Relaxed crystal structures

MnAuSi2 (Amm2), relaxed in r2SCAN:
{"group": "Amm2", "cell": {"a": 8.367, "b": 2.702, "c": 5.329}, "sites": [["Mn", "2a", 0, 0, 0], ["Au", "2b", 0.5, 0, 0.3037], ["Si", "4c", 0.2083, 0, 0.3128]]}

MnAuSi2 (P21/m), relaxed in r2SCAN:
{"group": "P2_1/m", "cell": {"a": 4.767, "b": 4.019, "c": 6.614, "beta": 106.76}, "sites": [["Mn", "2e", 0.0829, 0.25, 0.4074], ["Au", "2e", 0.7645, 0.25, 0.9845], ["Si", "2e", 0.2202, 0.25, 0.7772], ["Si", "2e", 0.6277, 0.25, 0.5885]]}

MnAuSi2 (P4/nmm), relaxed in r2SCAN:
{"group": "P4/nmm", "origin": 2, "cell": {"a": 3.079, "c": 110.767}, "sites": [["Si", "2c", 0.25, 0.25, 0.0058], ["Mn", "2c", 0.75, 0.75, 0.0165], ["Si", "2c", 0.25, 0.25, 0.0272], ["Si", "2c", 0.75, 0.75, 0.0388], ["Mn", "2c", 0.25, 0.25, 0.0495], ["Si", "2c", 0.75, 0.75, 0.0602], ["Si", "2c", 0.25, 0.25, 0.0718], ["Mn", "2c", 0.75, 0.75, 0.0825], ["Si", "2c", 0.25, 0.25, 0.0932], ["Si", "2c", 0.75, 0.75, 0.1048], ["Mn", "2c", 0.25, 0.25, 0.1155], ["Si", "2c", 0.75, 0.75, 0.1262], ["Si", "2c", 0.25, 0.25, 0.1378], ["Mn", "2c", 0.75, 0.75, 0.1485], ["Si", "2c", 0.25, 0.25, 0.1592], ["Si", "2c", 0.75, 0.75, 0.1708], ["Mn", "2c", 0.25, 0.25, 0.1815], ["Si", "2c", 0.75, 0.75, 0.1923], ["Si", "2c", 0.25, 0.25, 0.2038], ["Mn", "2c", 0.75, 0.75, 0.2145], ["Si", "2c", 0.25, 0.25, 0.2253], ["Si", "2c", 0.75, 0.75, 0.2368], ["Mn", "2c", 0.25, 0.25, 0.2475], ["Si", "2c", 0.75, 0.75, 0.2583], ["Si", "2c", 0.25, 0.25, 0.2699], ["Mn", "2c", 0.75, 0.75, 0.2804], ["Si", "2c", 0.25, 0.25, 0.2914], ["Si", "2c", 0.75, 0.75, 0.3031], ["Mn", "2c", 0.25, 0.25, 0.3132], ["Si", "2c", 0.75, 0.75, 0.3247], ["Au", "2c", 0.25, 0.25, 0.3387], ["Au", "2c", 0.75, 0.75, 0.3566], ["Au", "2c", 0.25, 0.25, 0.3735], ["Au", "2c", 0.75, 0.75, 0.3904], ["Au", "2c", 0.25, 0.25, 0.4072], ["Au", "2c", 0.75, 0.75, 0.4241], ["Au", "2c", 0.25, 0.25, 0.441], ["Au", "2c", 0.75, 0.75, 0.4578], ["Au", "2c", 0.25, 0.25, 0.4747], ["Au", "2c", 0.75, 0.75, 0.4916]]}

MnAuSi2 (Pmma), relaxed in r2SCAN:
{"group": "Pmma", "cell": {"a": 3.935, "b": 3.853, "c": 96.568}, "sites": [["Si", "2e", 0.25, 0, 0.0069], ["Si", "2f", 0.25, 0.5, 0.021], ["Si", "2f", 0.75, 0.5, 0.0349], ["Si", "2e", 0.75, 0, 0.049], ["Si", "2e", 0.25, 0, 0.0628], ["Si", "2f", 0.25, 0.5, 0.0769], ["Si", "2f", 0.75, 0.5, 0.0907], ["Si", "2e", 0.75, 0, 0.1049], ["Si", "2e", 0.25, 0, 0.1187], ["Si", "2f", 0.25, 0.5, 0.1328], ["Si", "2f", 0.75, 0.5, 0.1466], ["Si", "2e", 0.75, 0, 0.1607], ["Si", "2e", 0.25, 0, 0.1746], ["Si", "2f", 0.25, 0.5, 0.1887], ["Si", "2f", 0.75, 0.5, 0.2025], ["Si", "2e", 0.75, 0, 0.2166], ["Si", "2e", 0.25, 0, 0.2304], ["Si", "2f", 0.25, 0.5, 0.2446], ["Si", "2f", 0.75, 0.5, 0.2584], ["Si", "2e", 0.75, 0, 0.2728], ["Mn", "2e", 0.25, 0, 0.2899], ["Au", "2f", 0.75, 0.5, 0.2918], ["Mn", "2e", 0.75, 0, 0.3131], ["Au", "2f", 0.25, 0.5, 0.3131], ["Mn", "2e", 0.25, 0, 0.3352], ["Au", "2f", 0.75, 0.5, 0.3352], ["Mn", "2e", 0.75, 0, 0.3572], ["Au", "2f", 0.25, 0.5, 0.3572], ["Mn", "2e", 0.25, 0, 0.3791], ["Au", "2f", 0.75, 0.5, 0.3791], ["Mn", "2e", 0.75, 0, 0.4011], ["Au", "2f", 0.25, 0.5, 0.4011], ["Mn", "2e", 0.25, 0, 0.4231], ["Au", "2f", 0.75, 0.5, 0.4231], ["Mn", "2e", 0.75, 0, 0.4451], ["Au", "2f", 0.25, 0.5, 0.4451], ["Mn", "2e", 0.25, 0, 0.467], ["Au", "2f", 0.75, 0.5, 0.467], ["Mn", "2e", 0.75, 0, 0.489], ["Au", "2f", 0.25, 0.5, 0.489]]}

MnAuSi2 (P4/mmm), relaxed in r2SCAN:
{"group": "P4/mmm", "cell": {"a": 2.768, "c": 138.673}, "sites": [["Mn", "1a", 0, 0, 0], ["Mn", "2g", 0, 0, 0.0367], ["Mn", "2g", 0, 0, 0.0734], ["Mn", "2g", 0, 0, 0.1101], ["Mn", "2g", 0, 0, 0.1469], ["Mn", "2g", 0, 0, 0.1836], ["Mn", "2g", 0, 0, 0.2203], ["Mn", "2g", 0, 0, 0.257], ["Mn", "2g", 0, 0, 0.2937], ["Mn", "2g", 0, 0, 0.3305], ["Si", "2h", 0.5, 0.5, 0.0099], ["Si", "2h", 0.5, 0.5, 0.0268], ["Si", "2h", 0.5, 0.5, 0.0466], ["Si", "2h", 0.5, 0.5, 0.0636], ["Si", "2h", 0.5, 0.5, 0.0833], ["Si", "2h", 0.5, 0.5, 0.1003], ["Si", "2h", 0.5, 0.5, 0.12], ["Si", "2h", 0.5, 0.5, 0.137], ["Si", "2h", 0.5, 0.5, 0.1567], ["Si", "2h", 0.5, 0.5, 0.1737], ["Si", "2h", 0.5, 0.5, 0.1934], ["Si", "2h", 0.5, 0.5, 0.2104], ["Si", "2h", 0.5, 0.5, 0.2301], ["Si", "2h", 0.5, 0.5, 0.2471], ["Si", "2h", 0.5, 0.5, 0.2669], ["Si", "2h", 0.5, 0.5, 0.2839], ["Si", "2h", 0.5, 0.5, 0.3037], ["Si", "2h", 0.5, 0.5, 0.3207], ["Si", "2h", 0.5, 0.5, 0.3397], ["Au", "2g", 0, 0, 0.3539], ["Au", "2h", 0.5, 0.5, 0.3707], ["Au", "2g", 0, 0, 0.3868], ["Au", "2h", 0.5, 0.5, 0.403], ["Au", "2g", 0, 0, 0.4192], ["Au", "2h", 0.5, 0.5, 0.4353], ["Au", "2g", 0, 0, 0.4515], ["Au", "2h", 0.5, 0.5, 0.4677], ["Au", "2g", 0, 0, 0.4838], ["Au", "1d", 0.5, 0.5, 0.5]]}

MnAuSi2 (Pmm2), relaxed in r2SCAN:
{"group": "Pmm2", "cell": {"a": 3.898, "b": 3.909, "c": 82.754}, "sites": [["Si", "1a", 0, 0, 0], ["Si", "1b", 0, 0.5, 0.0164], ["Si", "1d", 0.5, 0.5, 0.0327], ["Si", "1c", 0.5, 0, 0.0489], ["Si", "1a", 0, 0, 0.0652], ["Si", "1b", 0, 0.5, 0.0815], ["Si", "1d", 0.5, 0.5, 0.0978], ["Si", "1c", 0.5, 0, 0.114], ["Si", "1a", 0, 0, 0.1303], ["Si", "1b", 0, 0.5, 0.1466], ["Si", "1d", 0.5, 0.5, 0.1629], ["Si", "1c", 0.5, 0, 0.1791], ["Si", "1a", 0, 0, 0.1954], ["Si", "1b", 0, 0.5, 0.2117], ["Si", "1d", 0.5, 0.5, 0.2278], ["Si", "1c", 0.5, 0, 0.2443], ["Mn", "1a", 0, 0, 0.2635], ["Mn", "1d", 0.5, 0.5, 0.2628], ["Si", "1b", 0, 0.5, 0.2813], ["Si", "1c", 0.5, 0, 0.2819], ["Si", "1b", 0, 0.5, 0.3099], ["Si", "1c", 0.5, 0, 0.3101], ["Mn", "1a", 0, 0, 0.3264], ["Mn", "1d", 0.5, 0.5, 0.3265], ["Si", "1b", 0, 0.5, 0.343], ["Si", "1c", 0.5, 0, 0.343], ["Si", "1b", 0, 0.5, 0.3715], ["Si", "1c", 0.5, 0, 0.3715], ["Mn", "1a", 0, 0, 0.388], ["Mn", "1d", 0.5, 0.5, 0.388], ["Si", "1b", 0, 0.5, 0.4046], ["Si", "1c", 0.5, 0, 0.4046], ["Si", "1b", 0, 0.5, 0.4331], ["Si", "1c", 0.5, 0, 0.4331], ["Mn", "1a", 0, 0, 0.4496], ["Mn", "1d", 0.5, 0.5, 0.4496], ["Si", "1b", 0, 0.5, 0.4662], ["Si", "1c", 0.5, 0, 0.4662], ["Si", "1b", 0, 0.5, 0.4947], ["Si", "1c", 0.5, 0, 0.4947], ["Mn", "1a", 0, 0, 0.5112], ["Mn", "1d", 0.5, 0.5, 0.5112], ["Si", "1b", 0, 0.5, 0.5278], ["Si", "1c", 0.5, 0, 0.5278], ["Si", "1b", 0, 0.5, 0.5563], ["Si", "1c", 0.5, 0, 0.5563], ["Mn", "1a", 0, 0, 0.5728], ["Mn", "1d", 0.5, 0.5, 0.5728], ["Si", "1b", 0, 0.5, 0.5892], ["Si", "1c", 0.5, 0, 0.5892], ["Si", "1b", 0, 0.5, 0.6176], ["Si", "1c", 0.5, 0, 0.6176], ["Mn", "1a", 0, 0, 0.6359], ["Mn", "1d", 0.5, 0.5, 0.6364], ["Au", "1b", 0, 0.5, 0.6609], ["Au", "1c", 0.5, 0, 0.661], ["Mn", "1a", 0, 0, 0.6877], ["Au", "1d", 0.5, 0.5, 0.6872], ["Au", "1b", 0, 0.5, 0.7138], ["Au", "1c", 0.5, 0, 0.7137], ["Au", "1a", 0, 0, 0.74], ["Mn", "1d", 0.5, 0.5, 0.74], ["Au", "1b", 0, 0.5, 0.7662], ["Au", "1c", 0.5, 0, 0.7663], ["Mn", "1a", 0, 0, 0.7925], ["Au", "1d", 0.5, 0.5, 0.7924], ["Au", "1b", 0, 0.5, 0.8187], ["Au", "1c", 0.5, 0, 0.8187], ["Au", "1a", 0, 0, 0.845], ["Mn", "1d", 0.5, 0.5, 0.8449], ["Au", "1b", 0, 0.5, 0.8711], ["Au", "1c", 0.5, 0, 0.8713], ["Mn", "1a", 0, 0, 0.8974], ["Au", "1d", 0.5, 0.5, 0.8974], ["Au", "1b", 0, 0.5, 0.9236], ["Au", "1c", 0.5, 0, 0.9237], ["Au", "1a", 0, 0, 0.9505], ["Mn", "1d", 0.5, 0.5, 0.9495], ["Au", "1b", 0, 0.5, 0.9741], ["Au", "1c", 0.5, 0, 0.9825]]}

MnAuSi2 (P1), relaxed in r2SCAN:
{"group": "P1", "cell": {"a": 5.505, "b": 5.494, "c": 36.371, "alpha": 88.77, "beta": 88.55, "gamma": 89.33}, "sites": [["Mn", "1a", 0, 0, 0], ["Mn", "1a", 0.4951, -0.0041, 0.0292], ["Mn", "1a", 0.4905, 0.492, 0.0567], ["Mn", "1a", -0.014, 0.4882, 0.0841], ["Mn", "1a", -0.0186, -0.0159, 0.113], ["Mn", "1a", 0.4761, -0.0203, 0.1441], ["Mn", "1a", 0.4707, 0.4756, 0.1739], ["Mn", "1a", -0.0351, 0.4712, 0.2062], ["Mn", "1a", -0.0396, -0.0334, 0.2383], ["Mn", "1a", 0.458, -0.0372, 0.259], ["Mn", "1a", 0.4487, 0.4556, 0.2963], ["Mn", "1a", 0.0051, 0.5043, 0.9692], ["Mn", "1a", 0.5102, 0.5087, 0.9387], ["Mn", "1a", 0.5153, 0.013, 0.9081], ["Mn", "1a", 0.0203, 0.0172, 0.8773], ["Mn", "1a", 0.0252, 0.521, 0.8489], ["Mn", "1a", 0.5298, 0.5252, 0.8216], ["Mn", "1a", 0.5333, 0.0289, 0.7949], ["Mn", "1a", 0.0368, 0.0333, 0.7611], ["Mn", "1a", 0.0479, 0.5355, 0.7348], ["Si", "1a", 0.1742, 0.6545, 0.0246], ["Si", "1a", 0.8175, 0.3386, 0.0246], ["Si", "1a", 0.6564, 0.701, 0.9917], ["Si", "1a", 0.3465, 0.3016, 0.9917], ["Si", "1a", 0.155, 0.1575, 0.0563], ["Si", "1a", 0.8262, 0.8266, 0.0563], ["Si", "1a", 0.2735, 0.8518, 0.9566], ["Si", "1a", 0.7412, 0.1605, 0.9565], ["Si", "1a", 0.3273, 0.8113, 0.0881], ["Si", "1a", 0.644, 0.1642, 0.0881], ["Si", "1a", 0.8593, 0.7324, 0.9191], ["Si", "1a", 0.1676, 0.2901, 0.9191], ["Si", "1a", 0.2827, 0.3263, 0.1208], ["Si", "1a", 0.6779, 0.6397, 0.121], ["Si", "1a", 0.3262, 0.6732, 0.8849], ["Si", "1a", 0.712, 0.3593, 0.8848], ["Si", "1a", 0.8207, 0.2507, 0.1556], ["Si", "1a", 0.1266, 0.7038, 0.1554], ["Si", "1a", 0.3639, 0.1952, 0.8524], ["Si", "1a", 0.6849, 0.8465, 0.8524], ["Si", "1a", 0.2527, 0.1208, 0.195], ["Si", "1a", 0.6786, 0.8245, 0.1956], ["Si", "1a", 0.1908, 0.8576, 0.8209], ["Si", "1a", 0.8673, 0.1934, 0.8207], ["Si", "1a", 0.6244, 0.2761, 0.2273], ["Si", "1a", 0.2981, 0.6616, 0.2272], ["Si", "1a", 0.2242, 0.3635, 0.7881], ["Si", "1a", 0.848, 0.693, 0.7879], ["Si", "1a", 0.1583, 0.2883, 0.2599], ["Si", "1a", 0.7578, 0.6376, 0.2611], ["Si", "1a", 0.3728, 0.7542, 0.757], ["Si", "1a", 0.7044, 0.3145, 0.7566], ["Si", "1a", 0.1372, 0.8123, 0.2934], ["Si", "1a", 0.7672, 0.107, 0.2932], ["Si", "1a", 0.8649, 0.8833, 0.7066], ["Si", "1a", 0.2036, 0.1957, 0.7035], ["Si", "1a", 0.2737, 0.323, 0.3657], ["Si", "1a", 0.7643, 0.786, 0.4512], ["Si", "1a", 0.2659, 0.293, 0.5263], ["Si", "1a", 0.7482, 0.7859, 0.6084], ["Au", "1a", -0.0589, 0.4585, 0.3235], ["Au", "1a", 0.4512, -0.052, 0.3358], ["Au", "1a", -0.0502, -0.0433, 0.3546], ["Au", "1a", 0.6079, 0.5854, 0.3863], ["Au", "1a", 0.0777, 0.11, 0.4251], ["Au", "1a", 0.485, 0.4476, 0.4666], ["Au", "1a", 0.58, 0.0972, 0.4095], ["Au", "1a", 0.104, 0.6074, 0.4138], ["Au", "1a", 0.8726, 0.1266, 0.4974], ["Au", "1a", 0.52, 0.6309, 0.5495], ["Au", "1a", 0.391, -0.0561, 0.4872], ["Au", "1a", -0.0148, 0.6212, 0.5055], ["Au", "1a", 0.1059, -0.051, 0.5673], ["Au", "1a", 0.4612, 0.471, 0.6266], ["Au", "1a", 0.5948, 0.1275, 0.5695], ["Au", "1a", 1.0074, 0.4459, 0.5835], ["Au", "1a", 0.5352, 0.5343, 0.7031], ["Au", "1a", 0.5378, 0.0221, 0.6663], ["Au", "1a", -0.0027, 0.5377, 0.6613], ["Au", "1a", 0.0508, 0.042, 0.6427]]}

MnAuSi2 (P4/mmm), relaxed in r2SCAN:
{"group": "P4/mmm", "cell": {"a": 3.104, "c": 110.167}, "sites": [["Mn", "1a", 0, 0, 0], ["Mn", "2h", 0.5, 0.5, 0.0331], ["Mn", "2g", 0, 0, 0.0662], ["Mn", "2h", 0.5, 0.5, 0.0993], ["Mn", "2g", 0, 0, 0.1323], ["Mn", "2h", 0.5, 0.5, 0.1654], ["Mn", "2g", 0, 0, 0.1985], ["Mn", "2h", 0.5, 0.5, 0.2316], ["Mn", "2g", 0, 0, 0.2648], ["Mn", "2h", 0.5, 0.5, 0.2981], ["Mn", "1b", 0, 0, 0.5], ["Si", "2h", 0.5, 0.5, 0.0108], ["Si", "2g", 0, 0, 0.0223], ["Si", "2g", 0, 0, 0.0439], ["Si", "2h", 0.5, 0.5, 0.0554], ["Si", "2h", 0.5, 0.5, 0.0769], ["Si", "2g", 0, 0, 0.0885], ["Si", "2g", 0, 0, 0.11], ["Si", "2h", 0.5, 0.5, 0.1216], ["Si", "2h", 0.5, 0.5, 0.1431], ["Si", "2g", 0, 0, 0.1546], ["Si", "2g", 0, 0, 0.1762], ["Si", "2h", 0.5, 0.5, 0.1877], ["Si", "2h", 0.5, 0.5, 0.2093], ["Si", "2g", 0, 0, 0.2208], ["Si", "2g", 0, 0, 0.2423], ["Si", "2h", 0.5, 0.5, 0.2539], ["Si", "2h", 0.5, 0.5, 0.2754], ["Si", "2g", 0, 0, 0.2868], ["Si", "2g", 0, 0, 0.3082], ["Si", "2h", 0.5, 0.5, 0.3206], ["Au", "2g", 0, 0, 0.3333], ["Au", "2h", 0.5, 0.5, 0.351], ["Au", "2g", 0, 0, 0.3678], ["Au", "2h", 0.5, 0.5, 0.3845], ["Au", "2g", 0, 0, 0.4011], ["Au", "2h", 0.5, 0.5, 0.4178], ["Au", "2g", 0, 0, 0.4345], ["Au", "2h", 0.5, 0.5, 0.4512], ["Au", "2g", 0, 0, 0.4679], ["Au", "2h", 0.5, 0.5, 0.485]]}

MnAuSi2 (Pmmn), relaxed in r2SCAN:
{"group": "Pmmn", "origin": 2, "cell": {"a": 3.079, "b": 3.082, "c": 111.382}, "sites": [["Si", "2a", 0.25, 0.25, 0.0058], ["Mn", "2a", 0.75, 0.75, 0.0164], ["Si", "2a", 0.25, 0.25, 0.0271], ["Si", "2a", 0.75, 0.75, 0.0386], ["Mn", "2a", 0.25, 0.25, 0.0492], ["Si", "2a", 0.75, 0.75, 0.0599], ["Si", "2a", 0.25, 0.25, 0.0714], ["Mn", "2a", 0.75, 0.75, 0.082], ["Si", "2a", 0.25, 0.25, 0.0927], ["Si", "2a", 0.75, 0.75, 0.1042], ["Mn", "2a", 0.25, 0.25, 0.1149], ["Si", "2a", 0.75, 0.75, 0.1255], ["Si", "2a", 0.25, 0.25, 0.137], ["Mn", "2a", 0.75, 0.75, 0.1477], ["Si", "2a", 0.25, 0.25, 0.1583], ["Si", "2a", 0.75, 0.75, 0.1699], ["Mn", "2a", 0.25, 0.25, 0.1805], ["Si", "2a", 0.75, 0.75, 0.1912], ["Si", "2a", 0.25, 0.25, 0.2027], ["Mn", "2a", 0.75, 0.75, 0.2133], ["Si", "2a", 0.25, 0.25, 0.224], ["Si", "2a", 0.75, 0.75, 0.2355], ["Mn", "2a", 0.25, 0.25, 0.2461], ["Si", "2a", 0.75, 0.75, 0.2568], ["Si", "2a", 0.25, 0.25, 0.2683], ["Mn", "2a", 0.75, 0.75, 0.2789], ["Si", "2a", 0.25, 0.25, 0.2897], ["Si", "2a", 0.75, 0.75, 0.3014], ["Mn", "2a", 0.25, 0.25, 0.3117], ["Si", "2a", 0.75, 0.75, 0.3231], ["Au", "2b", 0.25, 0.75, 0.3405], ["Au", "2b", 0.75, 0.25, 0.3578], ["Au", "2b", 0.25, 0.75, 0.3746], ["Au", "2b", 0.75, 0.25, 0.3913], ["Au", "2b", 0.25, 0.75, 0.408], ["Au", "2b", 0.75, 0.25, 0.4247], ["Au", "2b", 0.25, 0.75, 0.4415], ["Au", "2b", 0.75, 0.25, 0.4582], ["Au", "2b", 0.25, 0.75, 0.4749], ["Au", "2b", 0.75, 0.25, 0.4916]]}

MnAuSi2 (C2/m), relaxed in r2SCAN:
{"group": "C2/m", "cell": {"a": 55.207, "b": 2.984, "c": 7.866, "beta": 90.39}, "sites": [["Mn", "4i", 0.0229, 0, 0.4268], ["Mn", "4i", 0.0742, 0, 0.2936], ["Mn", "4i", 0.1252, 0, 0.1441], ["Mn", "4i", 0.3758, 0, 0.3552], ["Mn", "4i", 0.4256, 0, 0.1906], ["Mn", "4i", 0.4752, 0, 0.0672], ["Au", "4i", 0.1759, 0, 0.9931], ["Au", "4i", 0.1829, 0, 0.3542], ["Au", "4i", 0.2014, 0, 0.6949], ["Au", "4i", 0.2576, 0, 0.1904], ["Au", "4i", 0.2711, 0, 0.5513], ["Au", "4i", 0.2844, 0, 0.8938], ["Si", "4i", 0.0085, 0, 0.1413], ["Si", "4i", 0.0464, 0, 0.6887], ["Si", "4i", 0.0577, 0, 0.0059], ["Si", "4i", 0.1072, 0, 0.8507], ["Si", "4i", 0.1122, 0, 0.4297], ["Si", "4i", 0.1575, 0, 0.6478], ["Si", "4i", 0.3539, 0, 0.65], ["Si", "4i", 0.3582, 0, 0.0641], ["Si", "4i", 0.407, 0, 0.9018], ["Si", "4i", 0.4209, 0, 0.4784], ["Si", "4i", 0.4575, 0, 0.7536], ["Si", "4i", 0.4903, 0, 0.3597]]}
